Relaxed structures: P6/mmm YB2(10-11) on I-42d SiO2(001)

3 cells of YB2(10-11) on 2 of SiO2(001), with [1-10-1] along [110]; the film is strained by +1.8% and −1.2% in the plane and −0.1% along its normal. The learned potential PET-MAD placed the film on the substrate, for up to three pairs of terminations. DFT then relaxed up to 6 Å on each side of the interface, with the rest of the substrate held and the rest of the film rigid, and the same atoms of each slab alone.

The interface (36 B, 40 O, 20 Si and 18 Y atoms), relaxed in r2SCAN+rVV10:
114
Lattice="4.8856 4.8856 0 -4.8856 4.8856 0 0 0 44.8" pbc="T T F"
O -2.706 3.161 7.183
O 2.179 3.161 7.183
Si -2.2 4.274 8.07
Si 2.685 4.274 8.07
O -0.682 4.529 8.485
O 4.204 4.529 8.485
O -3.099 5.303 8.929
O 1.787 5.303 8.929
Si -4.553 5.085 9.608
Si 0.332 5.085 9.608
O -0.258 1.563 10.224
O -0.257 6.449 10.224
O 0.553 3.999 10.784
O 0.553 8.884 10.784
Si 0.057 2.606 11.417
Si 0.057 7.491 11.417
O 1.199 1.95 12.348
O -1.257 2.931 12.284
O 1.199 6.835 12.348
O -1.257 7.817 12.284
Si -2.443 2.443 13.25
Si 2.443 2.443 13.25
O -2.97 3.664 14.163
O 1.916 3.664 14.163
O -1.916 6.107 14.163
O 2.97 6.107 14.163
Si -2.443 4.886 15.075
Si 2.443 4.886 15.075
O -1.221 4.358 15.987
O 3.664 4.359 15.987
O -3.664 5.413 15.987
O 1.221 5.413 15.987
Si 0 0 16.899
Si 0 4.886 16.899
O -0.527 1.221 17.812
O 0.527 3.664 17.812
O -0.527 6.107 17.812
O 0.527 8.55 17.812
Si 0 2.443 18.724
Si 0 7.329 18.724
O -1.237 2.991 19.595
O 1.222 6.82 19.644
O -1.222 7.824 19.643
O 1.2 1.963 19.689
Si -2.487 2.595 20.523
Si 2.405 2.568 20.581
O -3.015 3.942 21.244
O 1.951 3.963 21.263
O 2.858 6.423 21.645
O -2.055 6.356 21.683
Si -2.292 4.903 22.326
Si 2.55 5.007 22.332
O -0.873 4.281 22.754
O 3.956 4.455 22.918
O 1.465 5.241 23.55
O 1.114 2.686 23.714
O -3.229 4.919 23.672
Si 0.266 4.027 23.898
Si 0.066 9.52 24.181
O 0.434 7.89 24.7
Y 1.85 2.381 25.721
B -0.383 0.727 25.842
B -0.253 4.142 25.822
Y 1.883 5.775 25.848
B -0.351 7.484 25.892
Y -2.784 4.065 26.015
B -0.814 2.427 26.472
B -0.802 5.779 26.479
B 3.886 4.091 26.611
B -2.022 2.44 27.937
B -2.006 5.758 27.94
B 2.812 4.091 27.993
Y 0.187 0.817 28.326
Y 0.176 4.09 28.313
Y 0.194 7.354 28.388
B 2.291 2.463 28.71
B -2.547 4.098 28.702
B 2.288 5.715 28.712
B 1.133 2.456 30.259
B -3.74 4.097 30.263
B 1.14 5.723 30.265
Y -1.586 2.464 30.632
Y 3.3 4.093 30.632
Y -1.586 5.721 30.632
B 0.575 0.834 31.009
B 0.575 4.091 31.009
B 0.575 7.348 31.009
B -0.586 0.834 32.55
B -0.586 4.091 32.55
B -0.586 7.348 32.55
Y 1.573 2.464 32.926
Y -3.313 4.093 32.926
Y 1.573 5.721 32.926
B -1.157 2.463 33.291
B 3.729 4.092 33.291
B -1.157 5.72 33.291
B -2.312 2.463 34.883
B 2.574 4.091 34.883
B -2.312 5.72 34.883
Y -0.172 0.835 35.169
Y -0.172 4.092 35.169
Y -0.172 7.349 35.169
B 2.046 2.463 35.587
B -2.84 4.092 35.587
B 2.046 5.72 35.587
B 0.754 2.463 37.183
B 0.754 5.721 37.183
B 0.754 8.978 37.183
B 0.217 0.835 37.615
Y -1.974 2.466 37.636
B 0.217 4.092 37.615
Y 2.912 4.094 37.636
Y -1.974 5.723 37.636
B 0.217 7.349 37.615

The strained slab of P6/mmm YB2(10-11) alone (36 B and 18 Y atoms), relaxed in r2SCAN+rVV10:
54
Lattice="4.8856 4.8856 0 -4.8856 4.8856 0 0 0 25.6" pbc="T T F"
B -0.254 0.857 6.977
Y 1.92 2.486 6.963
Y -2.965 4.114 6.963
B -0.254 4.114 6.977
Y 1.92 5.743 6.963
B -0.254 7.372 6.977
B -0.808 2.485 7.451
B 4.078 4.114 7.451
B -0.808 5.743 7.451
B -2.062 2.486 8.99
B 2.823 4.114 8.991
B -2.062 5.742 8.99
Y 0.162 0.857 9.4
Y 0.162 4.114 9.4
Y 0.162 7.372 9.4
B 2.288 2.485 9.718
B -2.598 4.114 9.719
B 2.288 5.743 9.718
B 1.144 2.486 11.281
B -3.742 4.114 11.281
B 1.144 5.742 11.281
Y -1.572 2.486 11.653
Y 3.314 4.115 11.653
Y -1.572 5.743 11.653
B 0.589 0.856 12.029
B 0.589 4.113 12.029
B 0.589 7.37 12.029
B -0.572 0.856 13.57
B -0.572 4.113 13.57
B -0.572 7.37 13.57
Y 1.587 2.486 13.947
Y -3.299 4.115 13.947
Y 1.587 5.743 13.947
B -1.143 2.485 14.311
B 3.743 4.114 14.311
B -1.143 5.742 14.311
B -2.298 2.485 15.904
B 2.588 4.114 15.904
B -2.298 5.742 15.904
Y -0.158 0.857 16.19
Y -0.158 4.114 16.19
Y -0.158 7.371 16.19
B 2.059 2.485 16.607
B -2.826 4.114 16.607
B 2.059 5.742 16.607
B 0.768 2.486 18.204
B 0.768 5.743 18.204
B 0.768 9 18.204
B 0.231 0.857 18.636
B 0.231 4.114 18.636
B 0.231 7.371 18.636
Y -1.96 2.488 18.656
Y 2.925 4.116 18.656
Y -1.96 5.745 18.656
